Relaxed structures: P4/mmm NbRu(101) on R3c BiAlO3(11-20)

3 cells of NbRu(101) on 1 of BiAlO3(11-20), with [11-1] along [1-10-1]; the film is strained by +1.7% and −3.2% in the plane and +1.2% along its normal. The learned potential PET-MAD placed the film on the substrate, for up to three pairs of terminations. DFT then relaxed up to 6 Å on each side of the interface, with the rest of the substrate held and the rest of the film rigid, and the same atoms of each slab alone.

The interface (14 Al, 14 Bi, 18 Nb, 42 O and 18 Ru atoms), relaxed in r2SCAN+rVV10:
106
Lattice="5.3878 0 0 0.0728 7.5934 0 0 0 44.8" pbc="T T F"
O 4.176 2.322 6.544
O 4.414 5.783 6.707
Bi 5.238 3.905 7.441
Bi 5.234 0.099 7.618
O 3.051 0.223 7.606
Al 3.12 2.039 8.006
Al 3.126 5.962 8.045
O 3.176 4.07 8.151
O 4.565 1.868 9.085
O 1.669 6.189 9.063
O 1.837 2.037 9.261
O 4.433 6.305 9.27
O 0.485 4.061 10.272
Al 0.309 2.127 10.481
Al 0.368 5.93 10.486
Bi 2.72 0.138 10.574
Bi 2.724 3.9 10.57
O 0.496 0.266 10.818
O 1.932 5.84 11.693
O 4.388 2.368 11.805
O 1.702 2.361 11.89
O 4.619 5.865 12
O 3.153 0.262 12.975
Bi 0.063 0.044 13.189
Al 3.023 2.116 13.189
Bi 0.099 3.841 13.189
Al 3.06 5.913 13.189
O 3.189 4.058 13.403
O 4.582 2.068 14.377
O 1.712 6.168 14.462
O 4.406 6.168 14.591
O 1.888 2.068 14.676
O 0.495 4.058 15.65
Bi 2.757 0.044 15.864
Al 0.329 2.116 15.864
Bi 2.793 3.841 15.864
Al 0.366 5.913 15.864
O 0.459 0.262 16.078
O 4.37 2.372 17.137
O 1.925 5.865 17.053
O 1.676 2.372 17.267
O 4.619 5.865 17.351
O 3.153 0.262 18.326
Bi 0.063 0.044 18.54
Al 3.023 2.116 18.54
Bi 0.099 3.841 18.54
Al 3.06 5.913 18.54
O 3.189 4.058 18.754
O 4.588 2.035 19.718
O 1.775 6.124 19.879
O 4.441 6.177 19.915
O 1.905 2.052 20.043
O 0.459 4.052 20.923
Bi 2.694 0.175 21.108
Bi 2.725 3.976 21.154
Al 0.272 2.119 21.268
Al 0.289 5.961 21.287
O 0.501 0.263 21.383
O 4.32 2.387 22.489
O 1.724 5.66 22.521
O 1.623 2.478 22.648
O 4.462 5.75 22.678
O 2.878 0.251 23.594
Al 3.037 2.049 23.665
Al 3.018 6.028 23.681
Bi 0.204 4.052 23.926
O 3.137 4.059 24.198
Bi 0.296 0.245 24.534
O 3.181 2.1 25.522
O 2.801 5.983 25.529
Nb 3.004 4.04 26.226
Nb 4.736 1.613 26.841
Nb 1.239 6.453 26.831
Ru 0.298 4.035 26.949
Ru 1.937 1.419 27.012
Ru 4.039 6.662 27.022
Ru 0.268 0.246 29.11
Nb 2.952 0.236 29.119
Nb 1.23 2.806 29.101
Ru 3.861 2.759 29.058
Ru 2.12 5.313 29.06
Nb 4.754 5.267 29.097
Ru 2.03 1.491 31.223
Ru 0.266 4.015 31.196
Ru 3.881 6.539 31.214
Nb 4.716 1.482 31.492
Nb 2.941 4.005 31.509
Nb 1.169 6.534 31.489
Nb 0.677 2.438 33.667
Ru 3.371 2.438 33.667
Ru 1.599 4.969 33.667
Nb 4.293 4.969 33.667
Nb 2.521 7.5 33.667
Ru 5.215 7.5 33.667
Nb 4.216 1.146 35.927
Nb 2.445 3.677 35.927
Nb 0.673 6.208 35.927
Ru 1.519 1.143 36.012
Ru 5.135 3.674 36.012
Ru 3.363 6.205 36.012
Ru 3.326 2.402 38.033
Ru 1.554 4.934 38.033
Ru 5.17 7.465 38.033
Nb 0.637 2.409 38.267
Nb 4.253 4.94 38.267
Nb 2.482 7.471 38.267

The strained slab of P4/mmm NbRu(101) alone (18 Nb and 18 Ru atoms), relaxed in r2SCAN+rVV10:
36
Lattice="5.3878 0 0 0.0728 7.5934 0 0 0 25.6" pbc="T T F"
Nb 5.204 1.816 6.997
Nb 3.432 4.347 6.997
Nb 1.66 6.878 6.997
Ru 2.52 1.824 7.263
Ru 0.748 4.355 7.262
Ru 4.364 6.887 7.262
Ru 0.727 0.567 9.209
Ru 4.343 3.099 9.21
Ru 2.572 5.629 9.209
Nb 3.393 0.547 9.406
Nb 1.622 3.078 9.406
Nb 5.238 5.609 9.406
Nb 1.266 6.598 11.55
Nb 4.809 1.535 11.55
Nb 3.037 4.066 11.55
Ru 2.078 1.507 11.831
Ru 0.305 4.038 11.831
Ru 3.922 6.569 11.831
Ru 0.233 0.223 13.948
Nb 2.927 0.223 13.948
Nb 1.155 2.754 13.948
Ru 3.849 2.754 13.948
Ru 2.078 5.285 13.948
Nb 4.772 5.285 13.948
Nb 4.695 1.462 16.207
Nb 2.923 3.993 16.207
Nb 1.152 6.524 16.207
Ru 1.997 1.459 16.292
Ru 0.225 3.99 16.292
Ru 3.842 6.521 16.292
Ru 0.188 0.187 18.314
Ru 3.804 2.718 18.314
Ru 2.033 5.249 18.314
Nb 2.888 0.194 18.547
Nb 1.116 2.725 18.547
Nb 4.732 5.256 18.547

The interface (14 Al, 14 Bi, 18 Nb, 42 O and 18 Ru atoms), relaxed in r2SCAN+rVV10:
106
Lattice="5.3878 0 0 0.0728 7.5934 0 0 0 44.8" pbc="T T F"
O 2.088 2.393 6.536
O 1.519 5.845 6.717
Bi 0.89 3.89 7.325
O 3.318 0.109 7.391
Bi 0.171 0.002 7.774
Al 3.016 1.836 7.922
Al 2.897 6.042 7.972
O 2.832 4.226 8.237
O 4.528 1.928 8.916
O 4.516 6.167 9.039
O 1.698 6.447 9.245
O 1.822 1.906 9.29
O 0.555 4.067 10.233
Al 0.255 2.152 10.406
Bi 2.764 3.925 10.538
Al 0.34 5.932 10.49
Bi 2.682 0.223 10.675
O 0.401 0.295 10.841
O 1.914 5.855 11.729
O 4.4 2.397 11.782
O 1.726 2.326 11.881
O 4.619 5.865 12.008
O 3.153 0.262 12.983
Bi 0.063 0.044 13.197
Al 3.023 2.116 13.197
Bi 0.099 3.841 13.197
Al 3.06 5.913 13.197
O 3.189 4.058 13.41
O 4.582 2.068 14.385
O 1.712 6.168 14.47
O 4.406 6.168 14.599
O 1.888 2.068 14.684
O 0.495 4.058 15.658
Bi 2.757 0.044 15.872
Al 0.329 2.116 15.872
Bi 2.793 3.841 15.872
Al 0.366 5.913 15.872
O 0.459 0.262 16.086
O 4.37 2.372 17.145
O 1.925 5.865 17.061
O 1.676 2.372 17.275
O 4.619 5.865 17.359
O 3.153 0.262 18.334
Bi 0.063 0.044 18.548
Al 3.023 2.116 18.548
Bi 0.099 3.841 18.548
Al 3.06 5.913 18.548
O 3.189 4.058 18.762
O 4.588 2.035 19.725
O 1.776 6.123 19.887
O 4.442 6.177 19.923
O 1.905 2.052 20.051
O 0.457 4.052 20.931
Bi 2.693 0.176 21.116
Bi 2.724 3.977 21.162
Al 0.271 2.119 21.276
Al 0.288 5.962 21.295
O 0.501 0.263 21.391
O 4.317 2.385 22.495
O 1.721 5.659 22.53
O 1.621 2.479 22.656
O 4.46 5.751 22.685
O 2.877 0.251 23.602
Al 3.036 2.049 23.672
Al 3.016 6.028 23.689
Bi 0.201 4.053 23.934
O 3.137 4.06 24.206
Bi 0.292 0.246 24.541
O 3.176 2.1 25.53
O 2.796 5.983 25.536
Nb 3.001 4.04 26.234
Nb 4.731 1.613 26.85
Nb 1.235 6.453 26.839
Ru 1.932 1.42 27.02
Ru 0.293 4.036 26.957
Ru 4.035 6.663 27.029
Ru 0.263 0.247 29.118
Nb 2.947 0.237 29.127
Nb 1.226 2.807 29.109
Ru 3.857 2.759 29.066
Ru 2.116 5.314 29.068
Nb 4.749 5.268 29.105
Ru 2.026 1.491 31.23
Ru 0.261 4.016 31.204
Ru 3.876 6.54 31.222
Nb 4.711 1.483 31.5
Nb 2.937 4.006 31.517
Nb 1.164 6.534 31.497
Nb 0.672 2.438 33.675
Ru 3.366 2.438 33.675
Ru 1.595 4.969 33.675
Nb 4.289 4.969 33.675
Nb 2.517 7.5 33.675
Ru 5.211 7.5 33.675
Nb 4.212 1.145 35.935
Nb 2.44 3.677 35.935
Nb 0.669 6.208 35.935
Ru 1.514 1.143 36.02
Ru 5.13 3.674 36.02
Ru 3.358 6.205 36.02
Ru 3.321 2.402 38.041
Ru 1.55 4.933 38.041
Ru 5.166 7.464 38.041
Nb 0.633 2.409 38.274
Nb 4.249 4.94 38.274
Nb 2.477 7.471 38.274

The interface (14 Al, 14 Bi, 18 Nb, 42 O and 18 Ru atoms), relaxed in r2SCAN+rVV10:
106
Lattice="5.3878 0 0 0.0728 7.5934 0 0 0 44.8" pbc="T T F"
O 4.513 5.861 6.614
O 1.227 2.212 6.769
Bi 5.332 0.047 7.516
O 3.182 0.384 7.486
Bi 0.197 3.829 7.734
Al 2.711 2.104 7.808
O 3.005 3.985 7.829
Al 3.206 5.832 7.855
O 4.566 2.132 8.849
O 1.723 6.189 8.894
O 4.385 6.183 9.212
O 1.884 2.035 9.395
O 0.515 4.073 10.162
Bi 2.764 0.033 10.408
Al 0.294 2.102 10.399
Al 0.363 5.932 10.411
Bi 2.787 3.825 10.479
O 0.445 0.254 10.658
O 1.926 5.852 11.589
O 4.35 2.374 11.678
O 1.647 2.416 11.876
O 4.619 5.865 11.915
O 3.153 0.262 12.889
Bi 0.063 0.044 13.103
Al 3.023 2.116 13.103
Bi 0.099 3.841 13.103
Al 3.06 5.913 13.103
O 3.189 4.058 13.317
O 4.582 2.068 14.292
O 1.712 6.168 14.376
O 4.406 6.168 14.506
O 1.888 2.068 14.59
O 0.495 4.058 15.565
Bi 2.757 0.044 15.779
Al 0.329 2.116 15.779
Bi 2.793 3.841 15.779
Al 0.366 5.913 15.779
O 0.459 0.262 15.993
O 1.925 5.865 16.968
O 4.37 2.372 17.052
O 1.676 2.372 17.181
O 4.619 5.865 17.266
O 3.153 0.262 18.241
Bi 0.063 0.044 18.454
Al 3.023 2.116 18.454
Bi 0.099 3.841 18.454
Al 3.06 5.913 18.454
O 3.189 4.058 18.668
O 4.547 2.088 19.689
O 1.681 6.176 19.656
O 1.857 2.076 19.923
O 4.387 6.146 19.885
O 0.514 4.062 20.874
Bi 2.707 0.084 21.002
Bi 2.774 3.886 21.037
Al 0.303 2.144 21.205
Al 0.334 5.927 21.196
O 0.483 0.273 21.278
O 1.998 5.79 22.137
O 1.72 2.435 22.571
O 4.461 2.382 22.584
O 4.66 5.828 22.748
O 3.073 0.21 23.508
Al 3.073 1.993 23.596
Al 3.029 5.968 23.6
Bi 0.131 0.19 24.059
Bi 0.29 4.024 24.155
O 3.246 4.244 24.327
O 1.543 6.124 24.677
O 3.311 2.014 25.398
Nb 3.168 3.898 26.388
Nb 1.39 6.332 26.626
Nb 4.869 1.379 26.694
Ru 2.072 1.27 26.935
Ru 0.472 3.846 26.932
Ru 4.07 6.395 26.945
Ru 0.418 0.062 29.031
Nb 3.103 0.052 29.011
Nb 1.394 2.601 29.021
Ru 4.044 2.572 29.01
Ru 2.264 5.123 28.985
Nb 4.938 5.106 29.01
Ru 2.268 1.333 31.147
Ru 0.492 3.866 31.138
Ru 4.103 6.396 31.141
Nb 4.967 1.342 31.396
Nb 3.197 3.884 31.411
Nb 1.414 6.398 31.404
Ru 0.915 0.372 33.589
Nb 3.609 0.372 33.589
Nb 1.837 2.904 33.589
Ru 4.531 2.904 33.589
Nb 0.065 5.435 33.589
Ru 2.759 5.435 33.589
Nb 0.069 1.665 35.848
Nb 3.685 4.196 35.848
Nb 1.914 6.727 35.848
Ru 2.767 1.667 35.933
Ru 0.995 4.199 35.933
Ru 4.612 6.73 35.933
Ru 0.96 0.408 37.954
Ru 4.576 2.939 37.954
Ru 2.804 5.47 37.954
Nb 3.648 0.401 38.188
Nb 1.877 2.933 38.188
Nb 0.105 5.464 38.188
